Relaxed crystal structures

Sr8Ga16S31 (P1), relaxed in HSE06:
{"group": "P1", "cell": {"a": 11.906, "b": 12.014, "c": 12.18, "alpha": 104.96, "beta": 104.62, "gamma": 118.69}, "sites": [["Sr", "1a", 0, 0, 0], ["Sr", "1a", 0.0027, 0.5205, 0.0038], ["Sr", "1a", 0.2491, 0.7573, 0.5015], ["Sr", "1a", 0.251, 0.2634, 0.498], ["Sr", "1a", 0.4993, 0.5107, 0.0047], ["Sr", "1a", 0.5038, 0.013, 0.0018], ["Sr", "1a", 0.7474, 0.7588, 0.5018], ["Sr", "1a", 0.753, 0.2624, 0.499], ["Ga", "1a", 0.0067, 0.3564, 0.2477], ["Ga", "1a", 0.0161, 0.2494, 0.7545], ["Ga", "1a", 0.0948, 0.7478, 0.7525], ["Ga", "1a", 0.1575, 0.0256, 0.7516], ["Ga", "1a", 0.2389, 0.4125, 0.2461], ["Ga", "1a", 0.2364, 0.5231, 0.7535], ["Ga", "1a", 0.267, 0.9205, 0.253], ["Ga", "1a", 0.4835, 0.2773, 0.2476], ["Ga", "1a", 0.4886, 0.7735, 0.2517], ["Ga", "1a", 0.5138, 0.2482, 0.7507], ["Ga", "1a", 0.5953, 0.7494, 0.7547], ["Ga", "1a", 0.6595, 0.0281, 0.7544], ["Ga", "1a", 0.7348, 0.5217, 0.7511], ["Ga", "1a", 0.7622, 0.9984, 0.2497], ["Ga", "1a", 0.7645, 0.4925, 0.25], ["Ga", "1a", 0.9858, 0.8534, 0.2536], ["S", "1a", 0.0431, 0.8031, 0.0891], ["S", "1a", 0.0425, 0.8037, 0.5891], ["S", "1a", 0.0449, 0.3036, 0.5924], ["S", "1a", 0.2063, 0.4681, 0.9178], ["S", "1a", 0.2087, 0.9694, 0.4158], ["S", "1a", 0.2096, 0.9691, 0.9149], ["S", "1a", 0.2159, 0.4767, 0.4354], ["S", "1a", 0.2754, 0.2362, 0.2416], ["S", "1a", 0.2769, 0.7267, 0.7542], ["S", "1a", 0.2862, 0.7396, 0.2531], ["S", "1a", 0.3116, 0.228, 0.7496], ["S", "1a", 0.4406, 0.5464, 0.7563], ["S", "1a", 0.4541, 0.568, 0.2506], ["S", "1a", 0.4679, 0.0784, 0.2498], ["S", "1a", 0.4748, 0.0455, 0.7512], ["S", "1a", 0.5448, 0.3047, 0.0869], ["S", "1a", 0.5447, 0.3044, 0.5883], ["S", "1a", 0.5431, 0.8044, 0.0892], ["S", "1a", 0.5475, 0.8089, 0.5924], ["S", "1a", 0.7038, 0.4652, 0.4115], ["S", "1a", 0.708, 0.9681, 0.4132], ["S", "1a", 0.7052, 0.4662, 0.9135], ["S", "1a", 0.7141, 0.9727, 0.9187], ["S", "1a", 0.775, 0.7249, 0.7514], ["S", "1a", 0.7832, 0.6943, 0.2536], ["S", "1a", 0.794, 0.2018, 0.2469], ["S", "1a", 0.8175, 0.2336, 0.7596], ["S", "1a", 0.9384, 0.5444, 0.7521], ["S", "1a", 0.9648, 0.0324, 0.249], ["S", "1a", 0.968, 0.5299, 0.2463], ["S", "1a", 0.977, 0.0476, 0.7573]]}

KGaS2 (C2/c), relaxed in HSE06:
{"group": "C2/c", "cell": {"a": 10.503, "b": 10.503, "c": 14.91, "beta": 100.17}, "sites": [["K", "8f", 0.4644, 0.1875, 0.1105], ["K", "8f", 0.2152, 0.0616, 0.6108], ["Ga", "8f", 0.3982, 0.1891, 0.8364], ["Ga", "8f", 0.1448, 0.0643, 0.3368], ["S", "4e", 0, 0.9336, 0.25], ["S", "4e", 0, 0.4417, 0.25], ["S", "8f", 0.2059, 0.4372, 0.0727], ["S", "8f", 0.2542, 0.1878, 0.2505], ["S", "8f", 0.4553, 0.3126, 0.569]]}

Ga3SeS2 (Cmcm), relaxed in HSE06:
{"group": "Cmcm", "cell": {"a": 10.974, "b": 6.332, "c": 17.68}, "sites": [["Ga", "8f", 0, 0.3309, 0.1805], ["Ga", "16h", 0.3299, 0.3412, 0.1805], ["Se", "8f", 0, 0.6711, 0.1137], ["S", "16h", 0.3333, 0.6711, 0.121]]}

Ga3TeS2 (Cmcm), relaxed in HSE06:
{"group": "Cmcm", "cell": {"a": 11.277, "b": 6.506, "c": 18.243}, "sites": [["Ga", "8f", 0, 0.343, 0.1826], ["Ga", "16h", 0.3234, 0.3727, 0.1826], ["Te", "8f", 0, 0.6962, 0.1103], ["S", "16h", 0.3334, 0.6962, 0.1259]]}

InGa3SeS3 (P63/mmc), relaxed in HSE06:
{"group": "P6_3/mmc", "cell": {"a": 7.448, "c": 17.6}, "sites": [["In", "4f", "1/3", "2/3", 0.1727], ["Ga", "12k", 0.8398, 0.6796, 0.1794], ["Se", "4f", "2/3", "1/3", 0.118], ["S", "12k", 0.1566, 0.3132, 0.1143]]}

Ga4SeS3 (P63/mmc), relaxed in HSE06:
{"group": "P6_3/mmc", "cell": {"a": 7.286, "c": 17.574}, "sites": [["Ga", "4f", "1/3", "2/3", 0.18], ["Ga", "12k", 0.835, 0.67, 0.18], ["Se", "4f", "2/3", "1/3", 0.1109], ["S", "12k", 0.1666, 0.3332, 0.1206]]}

Ga4SeS3 (P-3m1), relaxed in HSE06:
{"group": "P-3m1", "cell": {"a": 7.304, "c": 8.966}, "sites": [["Ga", "2c", 0, 0, 0.1368], ["Ga", "6i", 0.5015, 0.4985, 0.1369], ["Se", "2d", "1/3", "2/3", 0.2728], ["S", "6i", 0.8332, 0.1668, 0.2525]]}

Ga4TeS3 (P63/mmc), relaxed in HSE06:
{"group": "P6_3/mmc", "cell": {"a": 7.431, "c": 18.075}, "sites": [["Ga", "4f", "1/3", "2/3", 0.1822], ["Ga", "12k", 0.8369, 0.6738, 0.1819], ["Te", "4f", "2/3", "1/3", 0.1021], ["S", "12k", 0.1665, 0.333, 0.1265]]}
